Relaxed crystal structures

Zn5Te4Se (P3m1), relaxed in r2SCAN:
{"group": "P3m1", "cell": {"a": 4.255, "c": 34.967}, "sites": [["Zn", "1a", 0, 0, 0], ["Zn", "1a", 0, 0, 0.1931], ["Zn", "1a", 0, 0, 0.3864], ["Zn", "1a", 0, 0, 0.5911], ["Zn", "1a", 0, 0, 0.7956], ["Zn", "1b", "1/3", "2/3", 0.1024], ["Zn", "1b", "1/3", "2/3", 0.2957], ["Zn", "1b", "1/3", "2/3", 0.4889], ["Zn", "1b", "1/3", "2/3", 0.6933], ["Zn", "1b", "1/3", "2/3", 0.8978], ["Te", "1a", 0, 0, 0.0756], ["Te", "1a", 0, 0, 0.269], ["Te", "1a", 0, 0, 0.4623], ["Te", "1a", 0, 0, 0.6667], ["Te", "1a", 0, 0, 0.8712], ["Te", "1b", "1/3", "2/3", 0.5645], ["Te", "1b", "1/3", "2/3", 0.769], ["Te", "1b", "1/3", "2/3", 0.9734], ["Se", "1b", "1/3", "2/3", 0.1728], ["Se", "1b", "1/3", "2/3", 0.3661]]}

Zn5Te4Se (I-4), relaxed in r2SCAN:
{"group": "I-4", "cell": {"a": 9.522, "c": 6.024}, "sites": [["Se", "2a", 0, 0, 0], ["Te", "8g", 0.2034, 0.3993, -0.0001], ["Zn", "2c", 0, 0.5, 0.25], ["Zn", "8g", 0.1914, 0.9048, 0.2351]]}
